Relaxed structures from a DFT study of F in place of one Pt atom 4.0 Å below the Si-terminated PtSi(011) surface; axes b < a < c

They can include metastable forms, forms that only their symmetry keeps from distorting, and reference structures, such as a clean host or a free molecule. Many lattices were held, and may come from another functional. Learned potentials proposed many of the starting structures, and made any amorphous part.

A slab (1 F, 31 Pt and 32 Si atoms), relaxed in rev-vdW-DF2 with the first 20 atoms held:
64
Lattice="8.9815 0 0 -1.863 8.7861 0 0 0 24.9" pbc="T T F"
Si 0.197 2.176 5.5
Si 5.962 3.749 5.5
Si 3.756 6.569 5.5
Si 0.54 8.143 5.5
Pt 2.426 1.629 6.359
Pt 6.959 1.682 6.359
Pt 5.985 6.022 6.359
Pt 1.537 6.075 6.359
Pt -0.69 4.241 6.709
Pt 3.758 4.189 6.709
Pt -1.664 8.582 6.709
Pt 2.869 8.634 6.709
Si 4.755 2.121 7.567
Si 1.539 3.695 7.567
Si -0.667 6.514 7.567
Si 5.098 8.088 7.567
Si 1.659 0.991 8.597
Si 7.425 2.565 8.597
Si 5.218 5.384 8.597
Si 2.002 6.958 8.597
Pt 3.858 0.468 9.502
Pt 8.393 0.517 9.505
Pt 2.984 4.912 9.512
Pt 7.417 4.869 9.517
Pt 5.213 3.034 9.81
Pt 0.72 3.067 9.781
Pt -0.221 7.428 9.783
Pt 4.287 7.485 9.819
Si 2.976 2.563 10.607
Si 0.74 5.334 10.611
Si 6.174 0.958 10.7
Si 6.542 6.981 10.65
Si -0.153 1.393 11.743
Si 6.601 4.242 11.731
Si 3.42 5.849 11.733
Si 1.203 8.644 11.733
Pt -0.181 3.708 12.582
Pt 4.419 3.755 12.61
Pt -1.004 8.129 12.622
Pt 3.399 8.157 12.654
Pt 2.121 1.936 12.754
Pt 1.195 6.259 12.767
Pt 5.686 6.368 12.803
Pt 6.695 1.837 12.965
Si 4.364 1.476 13.668
Si 2.096 4.173 13.675
Si -1.065 5.798 13.679
Si 5.825 8.592 13.937
Si 4.672 4.74 14.886
Si 2.418 7.59 14.905
Si 7.848 3.063 14.956
Si 0.89 0.395 15.154
Pt 0.189 6.994 15.444
Pt 1.146 2.741 15.536
Pt 4.698 7.153 15.545
Pt 5.602 2.576 15.617
Pt 3.296 0.911 15.702
Pt 2.451 5.247 15.757
Pt 6.888 5.276 15.771
Si 5.672 0.393 16.558
Si 0.164 4.788 16.641
Si 6.808 7.638 16.627
Si 3.403 3.174 16.758
F 5.501 0.213 18.163

A slab (1 F, 31 Pt and 32 Si atoms), relaxed in rev-vdW-DF2 with the first 20 atoms held:
64
Lattice="8.9815 0 0 -1.863 8.7861 0 0 0 24.9" pbc="T T F"
Si 0.197 2.176 5.5
Si 5.962 3.749 5.5
Si 3.756 6.569 5.5
Si 0.54 8.143 5.5
Pt 2.426 1.629 6.359
Pt 6.959 1.682 6.359
Pt 5.985 6.022 6.359
Pt 1.537 6.075 6.359
Pt -0.69 4.241 6.709
Pt 3.758 4.189 6.709
Pt -1.664 8.582 6.709
Pt 2.869 8.634 6.709
Si 4.755 2.121 7.567
Si 1.539 3.695 7.567
Si -0.667 6.514 7.567
Si 5.098 8.088 7.567
Si 1.659 0.991 8.597
Si 7.425 2.565 8.597
Si 5.218 5.384 8.597
Si 2.002 6.958 8.597
Pt 3.852 0.464 9.504
Pt 8.396 0.522 9.531
Pt 2.985 4.905 9.527
Pt 7.42 4.875 9.498
Pt 5.217 3.033 9.813
Pt 0.724 3.078 9.774
Pt -0.24 7.432 9.822
Pt 4.279 7.477 9.783
Si 2.978 2.557 10.602
Si 0.747 5.344 10.629
Si 6.519 6.971 10.648
Si 6.181 0.956 10.7
Si -0.14 1.408 11.75
Si 6.616 4.237 11.724
Si 3.432 5.825 11.736
Si 1.178 8.63 11.726
Pt -0.141 3.716 12.551
Pt 4.419 3.738 12.616
Pt 3.402 8.12 12.58
Pt -1.017 8.17 12.733
Pt 2.163 1.932 12.763
Pt 1.209 6.28 12.807
Pt 5.7 6.327 12.82
Pt 6.684 1.853 12.966
Si 4.395 1.449 13.695
Si 2.116 4.176 13.698
Si -1.023 5.797 13.696
Si 5.709 8.569 13.862
Si 7.943 3.073 14.914
Si 4.744 4.754 14.889
Si 2.506 7.583 14.901
Si 1.058 0.38 15.054
Pt 1.228 2.71 15.546
Pt 5.695 2.601 15.606
Pt 0.277 6.942 15.553
Pt 4.805 7.168 15.611
Pt 3.393 0.907 15.76
Pt 2.536 5.237 15.779
Pt 6.972 5.227 15.791
Si 6.993 7.59 16.494
Si 5.742 0.411 16.559
Si 0.251 4.712 16.706
Si 3.476 3.182 16.786
F 7.101 8.066 18.04

A slab (1 F, 31 Pt and 32 Si atoms), relaxed in rev-vdW-DF2 with the first 20 atoms held:
64
Lattice="8.9815 0 0 -1.863 8.7861 0 0 0 24.9" pbc="T T F"
Si 0.197 2.176 5.5
Si 5.962 3.749 5.5
Si 3.756 6.569 5.5
Si 0.54 8.143 5.5
Pt 2.426 1.629 6.359
Pt 6.959 1.682 6.359
Pt 5.985 6.022 6.359
Pt 1.537 6.075 6.359
Pt -0.69 4.241 6.709
Pt 3.758 4.189 6.709
Pt -1.664 8.582 6.709
Pt 2.869 8.634 6.709
Si 4.755 2.121 7.567
Si 1.539 3.695 7.567
Si -0.667 6.514 7.567
Si 5.098 8.088 7.567
Si 1.659 0.991 8.597
Si 7.425 2.565 8.597
Si 5.218 5.384 8.597
Si 2.002 6.958 8.597
Pt 3.885 0.442 9.534
Pt 8.374 0.538 9.459
Pt 2.95 4.91 9.481
Pt 7.412 4.855 9.507
Pt 5.168 3.044 9.8
Pt 0.718 3.079 9.799
Pt -0.239 7.435 9.78
Pt 4.336 7.413 9.895
Si 2.94 2.524 10.637
Si 0.742 5.352 10.634
Si 6.149 0.927 10.664
Si 6.573 7.02 10.692
Si -0.183 1.458 11.71
Si 6.486 4.056 11.684
Si 3.42 5.788 11.749
Si 1.188 8.606 11.729
F 6.153 5.809 12.068
Pt 4.272 3.691 12.627
Pt -0.268 3.752 12.6
Pt -1.117 8.126 12.574
Pt 3.444 8.053 12.649
Pt 2.083 1.858 12.829
Pt 1.219 6.284 12.815
Pt 6.611 1.813 12.883
Si 5.669 8.344 13.641
Si 4.36 1.389 13.736
Si 2.017 4.128 13.734
Si -0.93 6.012 13.826
Si 4.706 4.681 14.829
Si 1.175 0.306 14.913
Si 7.927 3.131 14.894
Si 2.503 7.509 14.931
Pt 4.791 7.008 15.529
Pt 1.208 2.644 15.63
Pt 5.652 2.568 15.622
Pt 7.875 0.792 15.7
Pt 6.938 5.221 15.716
Pt 0.263 6.972 15.738
Pt 3.407 0.838 15.831
Pt 2.464 5.194 15.811
Si 5.669 0.301 16.726
Si 3.465 3.144 16.755
Si 0.204 4.668 16.793
Si 6.957 7.516 16.756

A slab (1 F, 31 Pt and 32 Si atoms), relaxed in rev-vdW-DF2 with the first 20 atoms held:
64
Lattice="8.9815 0 0 -1.863 8.7861 0 0 0 24.9" pbc="T T F"
Si 0.197 2.176 5.5
Si 5.962 3.749 5.5
Si 3.756 6.569 5.5
Si 0.54 8.143 5.5
Pt 2.426 1.629 6.359
Pt 6.959 1.682 6.359
Pt 5.985 6.022 6.359
Pt 1.537 6.075 6.359
Pt -0.69 4.241 6.709
Pt 3.758 4.189 6.709
Pt -1.664 8.582 6.709
Pt 2.869 8.634 6.709
Si 4.755 2.121 7.567
Si 1.539 3.695 7.567
Si -0.667 6.514 7.567
Si 5.098 8.088 7.567
Si 1.659 0.991 8.597
Si 7.425 2.565 8.597
Si 5.218 5.384 8.597
Si 2.002 6.958 8.597
Pt 8.378 0.514 9.448
Pt 3.894 0.445 9.537
Pt 2.937 4.894 9.472
Pt 7.374 4.856 9.664
Pt -0.22 7.462 9.74
Pt 5.157 3.026 9.762
Pt 0.702 3.062 9.798
Pt 4.317 7.391 9.918
Si 6.157 0.918 10.638
Si 2.936 2.522 10.633
Si 0.736 5.346 10.606
Si 6.586 7.051 10.672
Si -0.179 1.414 11.703
Si 3.468 5.777 11.743
Si 1.208 8.578 11.737
Si 6.519 4.059 11.767
Pt -0.169 3.662 12.623
Pt 4.283 3.686 12.604
Pt -1.116 8.102 12.576
Pt 3.44 8.014 12.683
Pt 2.12 1.819 12.824
Pt 6.598 1.813 12.838
F 6.457 5.538 12.85
Pt 1.189 6.245 12.774
Si 5.669 8.331 13.646
Si 4.376 1.372 13.733
Si 2.054 4.114 13.721
Si -0.965 5.941 13.792
Si 1.187 0.294 14.903
Si 7.957 3.121 14.896
Si 4.699 4.651 14.886
Si 2.522 7.487 14.951
Pt 4.817 6.981 15.543
Pt 1.237 2.621 15.631
Pt 5.681 2.559 15.608
Pt 7.888 0.785 15.703
Pt 0.265 6.955 15.701
Pt 3.427 0.816 15.832
Pt 2.465 5.177 15.813
Pt 6.982 5.201 15.784
Si 5.688 0.293 16.724
Si 3.471 3.113 16.772
Si 0.238 4.641 16.79
Si 6.977 7.51 16.755
